Relaxed structures from a DFT study of the aqueous equilibrium [RuOF4(H2O)] + HF ⇌ [RuOF4(HF)] + H2O

They can include metastable forms and fragments. Learned potentials proposed many of the starting structures.

A dissolved species (5 F, 1 H, 1 O and 1 Ru atoms, triplet), relaxed in B3LYP-D4 in a continuum of water:
8
pbc="F F F"
Ru 0.524 -0.197 -0.245
F 0.56 1.477 -0.993
F -0.522 -0.785 -1.698
F -0.304 -1.455 0.808
F -1.456 0.908 0.494
F 1.319 0.515 1.308
O 1.906 -0.928 -0.776
H -2.027 0.465 1.102
